Relaxed structures from a DFT study of interstitial C near the interface of SiO2 on the polar faces of 4H-SiC

They can include metastable forms and reference structures, such as a clean host or a free molecule. Learned potentials proposed many of the starting structures, and made any amorphous part.

A periodic cell (C92H8O63Si120), relaxed in r2SCAN:
283
Lattice="11.0972 0 0 -0.4268 11.089 0 -0.8096 0.6209 25.9901" pbc="T T T"
C 4.065 4.666 0.488
C 4.943 1.657 0.608
C 3.151 7.644 0.625
C 5.386 9.78 0.645
C 1.889 2.4 0.733
C 0.948 5.31 0.699
C 6.141 6.893 0.708
C 8.3 9.027 0.701
C 2.329 10.569 0.709
C 10.85 0.131 0.753
C 7.956 1.038 0.753
C 9.998 3.062 0.789
C 7.033 3.905 0.766
C 9.169 6.09 0.811
C 0.183 8.307 0.797
Si 2.746 5.861 1.149
Si 3.633 2.928 1.201
Si 6.597 2.193 1.336
Si 5.739 5.16 1.267
Si 4.88 8.086 1.344
Si 1.894 8.835 1.334
Si 7.062 10.315 1.292
Si 4.073 11.038 1.26
Si 1.473 0.677 1.351
Si 0.599 3.59 1.364
Si 8.729 4.337 1.383
Si -0.234 6.599 1.421
Si 7.831 7.327 1.351
Si 9.995 9.514 1.374
Si 9.632 1.377 1.498
C 3.625 2.908 3.137
C 2.744 5.85 3.111
C 1.476 0.676 3.235
C 6.595 2.162 3.224
C 0.619 3.617 3.246
C 5.729 5.123 3.183
C 7.872 7.331 3.234
C 4.868 8.086 3.22
C 1.903 8.82 3.221
C 7.037 10.314 3.192
C 4.055 11.029 3.173
C 9.604 1.396 3.329
C 8.734 4.37 3.256
C -0.222 6.582 3.277
C 10.002 9.533 3.253
Si 6.171 0.437 3.84
Si 3.2 1.181 3.814
Si 5.311 3.4 3.826
Si 2.342 4.131 3.804
Si 7.434 5.604 3.849
Si 4.445 6.345 3.811
Si 1.496 7.082 3.839
Si 6.587 8.574 3.837
Si 3.605 9.32 3.849
Si 0.217 1.904 3.906
Si 8.299 2.644 3.881
Si 10.446 4.853 3.88
Si 9.581 7.813 3.88
Si 0.622 10.038 3.87
Si 8.731 10.759 3.896
C 6.17 0.423 5.738
C 3.192 1.175 5.731
C 5.314 3.388 5.732
C 2.345 4.13 5.721
C 7.443 5.603 5.742
C 4.453 6.35 5.72
C 1.494 7.082 5.738
C 6.589 8.572 5.734
C 3.607 9.315 5.748
C 0.205 1.903 5.783
C 8.299 2.639 5.763
C 10.445 4.856 5.761
C 9.586 7.815 5.765
C 0.622 10.038 5.765
C 8.725 10.761 5.775
Si 1.488 0.675 6.39
Si 9.582 1.403 6.38
Si 6.586 2.145 6.367
Si 3.615 2.897 6.37
Si 0.643 3.635 6.372
Si 8.729 4.369 6.367
Si 5.729 5.118 6.354
Si 2.763 5.85 6.373
Si -0.214 6.585 6.365
Si 7.866 7.334 6.36
Si 4.882 8.074 6.363
Si 1.909 8.806 6.381
Si 10.012 9.539 6.394
Si 7.014 10.285 6.389
Si 4.039 11.033 6.38
C 8.733 4.364 8.246
C 5.727 5.118 8.24
C -0.211 6.588 8.244
C 7.864 7.339 8.237
C 1.484 0.677 8.284
C 9.58 1.399 8.254
C 6.583 2.133 8.254
C 3.615 2.89 8.276
C 0.646 3.634 8.254
C 2.76 5.847 8.274
C 4.886 8.071 8.261
C 1.909 8.804 8.274
C 10.013 9.542 8.28
C 7.015 10.287 8.283
C 4.036 11.028 8.28
Si 10.041 3.113 8.85
Si 6.994 3.864 8.836
Si 9.164 6.12 8.827
Si 7.876 0.925 8.913
Si 4.884 1.658 8.935
Si 1.912 2.407 8.92
Si 4.034 4.613 8.913
Si 1.054 5.352 8.909
Si 6.164 6.838 8.887
Si 3.189 7.572 8.914
Si 0.2 8.307 8.9
Si 8.298 9.053 8.903
Si 5.309 9.791 8.919
Si 2.334 10.53 8.913
Si -0.66 11.273 8.905
C 10.052 3.1 10.713
C 6.986 3.853 10.69
C 9.163 6.124 10.678
C 7.88 0.927 10.827
C 1.909 2.413 10.83
C 4.039 4.613 10.824
C 1.053 5.347 10.821
C 6.167 6.834 10.786
C 3.193 7.572 10.823
C 0.195 8.301 10.794
C 8.297 9.051 10.8
C 5.31 9.789 10.827
C 2.328 10.529 10.805
C -0.665 11.28 10.8
C 4.881 1.655 10.867
Si 8.733 4.359 11.108
Si 1.473 0.68 11.416
Si 5.772 5.096 11.394
Si -0.256 6.566 11.402
Si 7.882 7.304 11.393
Si 1.898 8.804 11.425
Si 10.015 9.548 11.402
Si 7.021 10.285 11.445
Si 9.589 1.43 11.457
Si 6.607 2.168 11.454
Si 3.602 2.905 11.502
Si 0.605 3.625 11.461
Si 2.765 5.848 11.458
Si 4.902 8.064 11.467
Si 4.022 11.002 11.483
C 8.739 4.341 12.834
C 1.477 0.68 13.276
C 5.816 5.082 13.278
C -0.284 6.537 13.306
C 7.901 7.274 13.291
C 1.88 8.799 13.303
C 10.018 9.562 13.274
C 7.02 10.283 13.338
C 9.585 1.455 13.44
C 6.62 2.178 13.391
C 0.565 3.627 13.419
C 2.784 5.861 13.367
C 4.919 8.056 13.413
C 4.019 10.982 13.409
C 3.584 2.922 13.467
Si 7.637 5.441 13.808
Si 8.356 2.881 13.892
Si 10.196 4.796 13.862
Si 4.554 6.299 13.933
Si 1.421 7.074 13.906
Si 9.597 7.818 13.855
Si 0.62 10.048 13.898
Si 8.729 10.78 13.941
Si 6.167 0.43 13.976
Si 3.163 1.149 13.973
Si 0.225 1.875 14.009
Si 5.348 3.413 13.97
Si 2.248 4.196 14.049
Si 6.662 8.528 13.971
Si 3.558 9.216 14.043
C 8.719 4.41 15.16
H 1.262 7.147 15.353
O 9.539 7.948 15.488
O 0.678 10.213 15.547
O 6.046 0.437 15.595
O 2.959 1.033 15.608
O 5.51 3.619 15.605
O 4.79 6.16 15.566
O 6.987 8.564 15.606
O 8.733 10.521 15.576
O 0.425 1.656 15.675
O 1.998 4.476 15.669
O 3.338 8.934 15.665
Si 8.485 9.008 16.139
Si 1.535 0.546 16.238
H 8.699 4.449 16.246
Si 5.186 4.908 16.532
Si 2.4 5.121 17.108
O 2.442 6.739 17.11
Si 3.082 8.234 17.123
Si 6.209 0.725 17.162
H 10.377 1.699 17.156
O 7.425 1.771 17.344
O 3.882 4.559 17.423
O 6.277 5.274 17.663
O 8.755 8.947 17.707
O 4.87 1.403 17.795
O 4.535 8.166 17.817
O 1.231 11.5 17.842
O 6.087 10.379 17.865
O 9.98 1.47 18.009
O 2.094 9.099 18.073
O 1.5 4.56 18.331
Si 8.578 2.127 18.419
O 8.721 3.747 18.532
O 8.955 6.458 18.693
Si 5.587 9.049 18.651
Si 8.395 7.964 18.934
O 6.783 8.039 19.049
Si 1.494 10.318 18.952
Si 4.56 2.198 19.18
O 3.002 2.595 19.312
Si 5.887 5.024 19.259
O 5.508 3.461 19.41
Si 8.705 5.059 19.488
Si 1.882 3.698 19.665
H 4.829 5.908 19.737
O 0.088 9.998 19.67
O 8.107 1.443 19.818
O 4.893 9.558 20.01
O 7.232 5.219 20.14
O 0.53 2.978 20.201
O 2.532 10.653 20.18
O 9.056 8.567 20.265
O 4.974 1.167 20.356
O 9.806 4.851 20.644
Si 4.078 10.752 20.698
Si -1.002 9.669 20.815
O 2.416 4.664 20.878
Si 8.684 1.145 21.292
Si -0.51 3.589 21.299
O 9.262 10.971 21.291
O 9.527 2.458 21.73
O 1.016 6.689 21.789
O -0.27 9.002 22.094
Si 1.646 5.243 22.195
O 7.406 0.861 22.292
O 4.558 10.648 22.264
O 0.408 4.199 22.505
Si 0.092 7.589 22.766
O 9.85 6.742 23.143
Si 5.621 11.573 23.076
O 2.54 5.477 23.507
O 5.245 1.658 23.771
O 8.712 4.49 24.126
O 0.908 7.831 24.145
O 3.626 7.935 24.131
O 4.192 3.791 24.244
O 6.692 8.318 24.17
O 2.154 10.024 24.236
O 2.693 1.549 24.315
O 9.727 2.1 24.314
O 8.639 10.478 24.297
O -0.04 11.355 24.296
O 5.123 6.17 24.37
Si 9.507 5.89 24.466
H 4.057 10.261 24.504
O 6.07 10.719 24.482
Si 3.757 5.301 24.582
Si 4.096 2.282 24.721
Si 2.255 8.484 24.748
Si 5.184 7.838 24.815
Si 10.027 0.61 24.881
Si 7.35 9.65 24.852
Si 1.468 11.332 24.853
Si 8.747 3.154 25.063
C 4.822 9.951 25.193
O 7.429 2.123 25.339
O -0.176 5.63 25.272
O 8.531 6.84 25.355
H 0.99 3.039 25.628
H 6.254 4.541 25.66
H -0.648 8.882 25.692

A periodic cell (C92H8O63Si120, charge +1, net moment 1 μB), relaxed in r2SCAN:
283
Lattice="11.0972 0 0 -0.4268 11.089 0 -0.8096 0.6209 25.9901" pbc="T T T"
C 4.068 4.636 0.532
C 4.95 1.652 0.649
C 7.965 1.078 0.727
C 6.223 6.874 0.68
C 8.269 9.069 0.694
C 2.33 10.636 0.668
C 10.851 0.148 0.756
C 1.886 2.43 0.774
C 10.019 3.084 0.793
C 7.047 3.917 0.77
C 0.99 5.331 0.781
C 9.219 6.092 0.806
C 0.106 8.318 0.796
C 5.304 9.814 0.8
C 3.399 7.38 0.891
Si 3.638 2.894 1.26
Si 5.762 5.146 1.295
Si 7.905 7.347 1.346
Si 1.752 8.964 1.277
Si 7.038 10.357 1.276
Si 1.453 0.714 1.367
Si 6.608 2.204 1.355
Si 0.598 3.6 1.417
Si 8.749 4.348 1.39
Si 2.749 5.703 1.364
Si 5.056 8.086 1.43
Si 9.945 9.55 1.388
Si 4.044 11.062 1.352
Si 9.634 1.398 1.495
Si -0.217 6.609 1.467
C 1.482 0.679 3.246
C 6.606 2.168 3.237
C 3.631 2.902 3.181
C 5.745 5.126 3.196
C 2.765 5.806 3.236
C 7.898 7.337 3.232
C 1.93 8.809 3.165
C 7.046 10.331 3.195
C 4.043 11.046 3.228
C 9.609 1.406 3.328
C 0.626 3.619 3.286
C 8.748 4.377 3.262
C -0.207 6.588 3.306
C 4.922 8.076 3.271
C 10.006 9.543 3.261
Si 6.181 0.445 3.866
Si 3.197 1.183 3.866
Si 0.214 1.903 3.93
Si 8.309 2.651 3.898
Si 5.323 3.398 3.857
Si 2.344 4.099 3.89
Si 10.453 4.856 3.913
Si 7.455 5.611 3.865
Si 4.477 6.337 3.872
Si 1.508 7.077 3.866
Si 9.596 7.822 3.903
Si 6.631 8.591 3.873
Si 3.627 9.32 3.857
Si 0.628 10.042 3.873
Si 8.735 10.774 3.911
C 6.178 0.427 5.755
C 3.194 1.178 5.762
C 0.209 1.901 5.799
C 8.307 2.644 5.774
C 5.322 3.391 5.752
C 2.349 4.119 5.774
C 10.453 4.859 5.783
C 7.453 5.608 5.752
C 4.47 6.348 5.755
C 1.506 7.088 5.752
C 9.595 7.819 5.777
C 6.609 8.578 5.756
C 3.615 9.309 5.75
C 0.637 10.034 5.763
C 8.734 10.768 5.785
Si 1.492 0.675 6.412
Si 9.586 1.406 6.401
Si 6.595 2.147 6.39
Si 3.626 2.893 6.412
Si 0.643 3.631 6.408
Si 8.736 4.371 6.389
Si 5.745 5.117 6.384
Si 2.772 5.85 6.403
Si -0.207 6.589 6.387
Si 7.879 7.336 6.383
Si 4.897 8.077 6.387
Si 1.92 8.807 6.401
Si 10.021 9.543 6.407
Si 7.027 10.292 6.413
Si 4.046 11.032 6.399
C 1.486 0.677 8.296
C 9.583 1.401 8.267
C 6.589 2.135 8.268
C 3.623 2.89 8.3
C 0.647 3.634 8.276
C 8.737 4.366 8.26
C 5.735 5.119 8.258
C 2.765 5.85 8.292
C -0.205 6.591 8.256
C 7.871 7.34 8.25
C 4.894 8.074 8.274
C 1.915 8.806 8.284
C 10.021 9.546 8.286
C 7.022 10.291 8.296
C 4.042 11.027 8.29
Si 9.17 6.121 8.845
Si 7.881 0.927 8.932
Si 1.916 2.408 8.94
Si 10.043 3.114 8.871
Si 6.999 3.865 8.857
Si 4.041 4.616 8.935
Si 1.058 5.354 8.929
Si 6.171 6.84 8.905
Si 3.195 7.575 8.931
Si 0.205 8.31 8.914
Si 8.305 9.055 8.916
Si 5.316 9.793 8.935
Si 2.338 10.531 8.927
Si -0.658 11.275 8.921
Si 4.891 1.658 8.955
C 10.052 3.102 10.727
C 6.987 3.854 10.704
C 9.165 6.125 10.689
C 7.881 0.93 10.837
C 1.91 2.416 10.84
C 4.041 4.617 10.837
C 1.054 5.35 10.832
C 6.169 6.837 10.797
C 3.195 7.575 10.831
C 0.196 8.302 10.8
C 8.3 9.052 10.806
C 5.313 9.79 10.834
C 2.329 10.531 10.809
C -0.665 11.282 10.809
C 4.884 1.656 10.878
Si 8.734 4.361 11.125
Si 1.474 0.682 11.423
Si 5.774 5.099 11.41
Si -0.255 6.568 11.415
Si 7.885 7.305 11.405
Si 1.898 8.806 11.431
Si 10.016 9.55 11.412
Si 9.589 1.432 11.471
Si 6.609 2.169 11.47
Si 3.604 2.907 11.514
Si 0.605 3.628 11.473
Si 2.766 5.85 11.472
Si 4.903 8.066 11.479
Si 7.024 10.285 11.453
Si 4.023 11.003 11.489
C 8.737 4.344 12.847
C 1.476 0.683 13.277
C 5.814 5.085 13.289
C -0.286 6.539 13.313
C 7.9 7.276 13.298
C 1.875 8.802 13.301
C 10.015 9.564 13.279
C 7.021 10.282 13.336
C 9.583 1.458 13.446
C 6.618 2.179 13.402
C 0.563 3.631 13.421
C 2.781 5.864 13.376
C 4.916 8.058 13.417
C 4.016 10.983 13.404
C 3.582 2.926 13.47
Si 7.635 5.444 13.821
Si 8.354 2.884 13.905
Si 10.195 4.799 13.873
Si 4.55 6.303 13.942
Si 1.418 7.08 13.912
Si 9.595 7.821 13.864
Si 0.617 10.051 13.899
Si 8.727 10.782 13.946
Si 6.165 0.425 13.969
Si 3.164 1.152 13.969
Si 0.224 1.88 14.007
Si 5.345 3.415 13.98
Si 6.658 8.53 13.973
Si 3.551 9.22 14.041
Si 2.244 4.198 14.056
C 8.719 4.414 15.171
H 1.252 7.158 15.357
O 9.534 7.953 15.494
O 0.671 10.221 15.544
O 6.037 0.398 15.581
O 2.963 1.037 15.6
O 5.497 3.623 15.613
O 4.777 6.164 15.572
O 6.977 8.566 15.606
O 8.726 10.524 15.578
O 0.429 1.669 15.667
O 1.979 4.473 15.672
O 3.307 8.938 15.654
Si 8.475 9.011 16.138
Si 1.536 0.557 16.225
H 8.7 4.456 16.257
Si 5.166 4.911 16.538
Si 6.21 0.718 17.138
H 10.393 1.726 17.11
Si 2.375 5.123 17.113
O 2.405 6.738 17.107
Si 3.048 8.232 17.108
O 7.436 1.759 17.28
O 3.858 4.565 17.425
O 4.877 1.426 17.74
O 6.252 5.269 17.674
O 8.722 8.946 17.706
O 1.663 0.431 17.823
O 4.512 8.152 17.77
O 6.068 10.38 17.866
O 9.992 1.5 17.962
O 2.065 9.099 18.06
O 1.478 4.563 18.341
Si 8.577 2.13 18.361
O 8.693 3.75 18.5
Si 5.547 9.038 18.617
O 8.913 6.449 18.682
Si 8.343 7.95 18.914
Si 1.449 10.325 18.92
O 6.734 8.022 19.029
Si 4.526 2.188 19.127
O 2.952 2.535 19.222
Si 5.847 5.019 19.264
O 5.44 3.464 19.419
Si 8.665 5.047 19.47
Si 1.853 3.632 19.628
O -0.006 10.043 19.556
O 8.096 1.436 19.748
H 4.802 5.917 19.746
O 4.806 9.525 19.956
O 7.198 5.197 20.142
O 0.48 2.95 20.162
O 8.991 8.564 20.246
O 2.455 10.632 20.183
O 4.923 1.141 20.288
O 9.762 4.835 20.633
Si 4.023 10.738 20.649
Si 10.03 9.696 20.718
O 2.448 4.501 20.895
Si 8.61 1.147 21.243
Si -0.563 3.555 21.26
O 9.187 10.961 21.271
O 1.004 6.538 21.57
O 9.472 2.44 21.712
O -0.231 9.006 21.92
Si 1.616 5.134 22.133
O 7.303 0.94 22.198
O 4.526 10.627 22.194
O 0.363 4.138 22.48
Si 0.287 7.626 22.523
Si 5.582 11.524 23.048
O -0.958 6.865 23.248
O 2.447 5.4 23.507
O 1.539 8.059 23.464
O 5.123 1.546 23.803
O 2.41 10.544 23.925
O 8.906 4.543 24.126
O 4.118 8.587 24.225
Si 2.569 8.989 24.224
O 9.758 2.102 24.32
O 4.311 3.82 24.299
O 4.895 6.203 24.26
O 6.749 8.285 24.279
O 8.716 10.439 24.324
O 6.155 10.7 24.313
O -0.016 11.343 24.295
O 2.544 1.897 24.414
Si 9.699 5.944 24.489
Si 3.627 5.228 24.604
Si 4.093 2.311 24.751
Si 5.335 7.656 24.797
Si 7.331 9.732 24.826
Si 1.488 11.547 24.795
Si 10.045 0.607 24.877
Si 8.802 3.191 25.049
O 7.437 2.203 25.319
O 0.014 5.759 25.329
O 8.642 6.828 25.359
H 0.994 3.089 25.671
H 6.257 4.521 25.665
H -0.754 8.889 25.693
H 4.489 10.418 25.699
C 1.982 8.656 25.913

A periodic cell (C92H8O63Si120, charge +1, net moment 1 μB), relaxed in r2SCAN:
283
Lattice="11.0972 0 0 -0.4268 11.089 0 -0.8096 0.6209 25.9901" pbc="T T T"
C 5.873 10.237 0.078
C 4.061 4.62 0.507
C 4.927 1.612 0.64
C 3.145 7.582 0.631
C 0.969 5.289 0.724
C 6.156 6.854 0.714
C 8.345 8.992 0.671
C 10.846 0.107 0.754
C 8.022 1.099 0.766
C 1.886 2.376 0.761
C 10.035 3.06 0.778
C 7.033 3.875 0.775
C 9.186 6.055 0.808
C 0.2 8.262 0.796
C 4.964 9.68 0.837
C 2.247 10.555 0.752
Si 3.622 2.896 1.241
Si 2.739 5.818 1.181
Si 5.739 5.106 1.303
Si 7.297 10.365 1.288
Si 1.428 0.669 1.387
Si 6.596 2.168 1.365
Si 0.614 3.578 1.391
Si 8.741 4.309 1.388
Si -0.226 6.567 1.439
Si 7.864 7.306 1.354
Si 4.817 7.94 1.406
Si 1.888 8.795 1.352
Si 10.033 9.481 1.375
Si 3.879 11.096 1.406
Si 9.686 1.396 1.514
C 2.748 5.825 3.133
C 6.592 2.14 3.239
C 3.618 2.886 3.167
C 5.727 5.095 3.2
C 7.879 7.307 3.229
C 1.902 8.792 3.234
C 7.032 10.292 3.16
C 1.462 0.662 3.264
C 9.608 1.381 3.338
C 0.619 3.599 3.266
C 8.736 4.344 3.259
C -0.221 6.559 3.289
C 4.866 8.039 3.254
C 10.005 9.509 3.253
C 4.02 11.024 3.252
Si 2.337 4.113 3.837
Si 6.593 8.545 3.838
Si 6.168 0.421 3.854
Si 3.171 1.178 3.88
Si 0.212 1.891 3.94
Si 8.299 2.625 3.898
Si 5.307 3.373 3.856
Si 10.444 4.833 3.9
Si 7.439 5.58 3.861
Si 4.441 6.305 3.857
Si 1.494 7.056 3.863
Si 9.585 7.791 3.894
Si 3.594 9.287 3.886
Si 0.62 10.018 3.891
Si 8.739 10.742 3.905
C 6.169 0.402 5.743
C 5.311 3.369 5.749
C 2.341 4.114 5.742
C 7.44 5.586 5.747
C 4.451 6.326 5.745
C 6.589 8.556 5.731
C 3.181 1.164 5.769
C 0.2 1.889 5.805
C 8.295 2.623 5.772
C 10.441 4.84 5.773
C 1.492 7.063 5.752
C 9.584 7.798 5.77
C 3.604 9.293 5.767
C 0.62 10.021 5.779
C 8.721 10.745 5.776
Si 1.478 0.66 6.42
Si 9.576 1.388 6.397
Si 6.585 2.126 6.385
Si 3.611 2.885 6.402
Si 0.637 3.621 6.397
Si 8.726 4.353 6.384
Si 5.73 5.098 6.377
Si 2.758 5.832 6.4
Si -0.218 6.569 6.383
Si 7.864 7.317 6.371
Si 4.883 8.055 6.383
Si 1.903 8.787 6.404
Si 10.009 9.521 6.409
Si 7.013 10.267 6.402
Si 4.036 11.016 6.401
C 7.86 7.327 8.242
C 1.477 0.665 8.3
C 9.574 1.385 8.263
C 6.579 2.119 8.263
C 3.612 2.88 8.293
C 0.642 3.624 8.268
C 8.728 4.352 8.254
C 5.726 5.104 8.253
C 2.756 5.836 8.29
C -0.215 6.576 8.253
C 4.886 8.058 8.271
C 1.905 8.791 8.286
C 10.008 9.53 8.286
C 7.012 10.274 8.288
C 4.034 11.015 8.29
Si 9.16 6.109 8.84
Si 7.872 0.912 8.927
Si 1.907 2.397 8.939
Si 10.036 3.102 8.864
Si 6.991 3.851 8.851
Si 4.032 4.604 8.933
Si 1.049 5.343 8.927
Si 6.163 6.826 8.902
Si 3.187 7.561 8.93
Si 0.195 8.296 8.914
Si 8.294 9.04 8.914
Si 5.307 9.778 8.932
Si 2.33 10.518 8.927
Si -0.667 11.261 8.921
Si 4.881 1.647 8.951
C 10.048 3.093 10.721
C 6.982 3.845 10.698
C 9.158 6.117 10.686
C 7.875 0.919 10.832
C 1.905 2.408 10.839
C 4.035 4.607 10.835
C 1.048 5.342 10.831
C 6.164 6.827 10.795
C 3.19 7.566 10.831
C 0.19 8.293 10.8
C 8.293 9.042 10.805
C 5.307 9.781 10.832
C 2.325 10.521 10.81
C -0.671 11.272 10.807
C 4.878 1.648 10.875
Si 8.729 4.352 11.119
Si 1.47 0.673 11.421
Si 5.769 5.09 11.406
Si -0.262 6.56 11.415
Si 7.879 7.297 11.407
Si 1.893 8.797 11.433
Si 10.01 9.541 11.412
Si 9.583 1.424 11.466
Si 6.603 2.162 11.465
Si 3.598 2.899 11.514
Si 0.601 3.621 11.471
Si 2.761 5.842 11.471
Si 4.899 8.059 11.479
Si 7.018 10.277 11.453
Si 4.019 10.996 11.49
C 8.735 4.339 12.842
C 1.474 0.677 13.274
C 5.812 5.081 13.284
C -0.29 6.535 13.316
C 7.896 7.272 13.303
C 1.873 8.797 13.304
C 10.012 9.558 13.279
C 7.018 10.279 13.338
C 9.581 1.454 13.439
C 6.616 2.176 13.396
C 0.562 3.628 13.419
C 2.779 5.859 13.374
C 4.915 8.056 13.418
C 4.016 10.98 13.406
C 3.58 2.92 13.474
Si 7.633 5.438 13.818
Si 8.352 2.879 13.9
Si 10.192 4.794 13.87
Si 4.55 6.3 13.938
Si 1.416 7.074 13.913
Si 9.591 7.817 13.871
Si 0.613 10.046 13.899
Si 8.726 10.78 13.943
Si 6.165 0.427 13.973
Si 3.161 1.146 13.973
Si 0.224 1.876 13.997
Si 5.344 3.413 13.979
Si 6.658 8.529 13.983
Si 3.551 9.219 14.042
Si 2.244 4.195 14.057
C 8.716 4.408 15.166
H 1.253 7.15 15.359
O 9.532 7.957 15.502
O 0.661 10.217 15.545
O 6.05 0.426 15.586
O 2.958 1.024 15.604
O 5.507 3.629 15.61
O 4.787 6.169 15.568
O 6.984 8.575 15.616
O 8.73 10.533 15.575
O 0.434 1.671 15.655
O 1.989 4.482 15.673
O 3.314 8.953 15.657
Si 8.482 9.024 16.149
Si 1.527 0.552 16.227
H 8.696 4.451 16.252
Si 5.182 4.919 16.535
H 10.425 1.803 17.041
Si 6.222 0.769 17.14
Si 2.395 5.14 17.108
O 2.438 6.756 17.102
Si 3.068 8.254 17.116
O 7.455 1.805 17.281
O 3.875 4.574 17.425
O 4.889 1.499 17.723
O 6.273 5.292 17.663
O 8.748 8.993 17.719
O 1.635 0.429 17.828
O 4.535 8.194 17.778
O 10.036 1.587 17.902
O 6.069 10.435 17.883
O 2.073 9.111 18.067
Si 8.622 2.19 18.332
O 1.492 4.598 18.337
O 8.723 3.81 18.491
Si 5.566 9.083 18.631
O 8.947 6.513 18.693
Si 8.377 8.012 18.945
Si 1.449 10.332 18.929
O 6.766 8.084 19.048
Si 4.555 2.242 19.126
O 2.99 2.615 19.275
Si 5.885 5.058 19.26
O 5.487 3.503 19.43
Si 8.704 5.104 19.467
O 0.033 10.026 19.638
O 8.195 1.475 19.722
Si 1.882 3.715 19.652
H 4.837 5.956 19.736
O 4.821 9.554 19.974
O 7.236 5.249 20.137
O 0.531 3.006 20.202
O 2.467 10.687 20.16
O 4.962 1.165 20.254
O 9.02 8.606 20.293
O 9.811 4.896 20.623
Si 4.021 10.778 20.629
Si 10.07 9.713 20.813
O 2.435 4.662 20.884
Si 8.675 1.207 21.227
Si -0.518 3.63 21.279
O 9.237 11.011 21.316
O 9.516 2.508 21.719
O 1.065 6.726 21.753
O 7.317 1.021 22.117
O -0.241 9.051 22.073
Si 1.648 5.266 22.168
O 4.463 10.708 22.19
O 0.398 4.249 22.494
Si 0.195 7.662 22.744
Si 5.623 11.543 22.953
O 9.976 6.809 23.204
O 2.523 5.52 23.516
O 5.248 1.56 23.828
O 1.139 7.943 24.044
O 8.843 4.464 24.103
O 6.267 10.58 24.069
O 4.112 3.702 24.207
O 9.765 2.024 24.307
O 5.079 5.979 24.33
O 3.942 8.177 24.281
O 6.696 8.196 24.316
O 8.763 10.342 24.33
O 0.01 11.242 24.307
O 2.621 1.579 24.354
O 2.416 10.12 24.383
Si 9.612 5.88 24.464
Si 3.67 5.175 24.603
Si 4.067 2.209 24.72
Si 5.318 7.5 24.832
Si 2.445 8.552 24.768
Si 7.357 9.638 24.78
Si 1.495 11.319 24.895
Si 9.646 11.62 24.871
Si 8.822 3.126 25.04
O -0.075 5.657 25.285
O 7.468 2.131 25.355
O 8.579 6.767 25.358
H 5.03 11.682 25.39
H 0.991 3.012 25.656
H 6.248 4.484 25.67
H -0.627 8.839 25.692
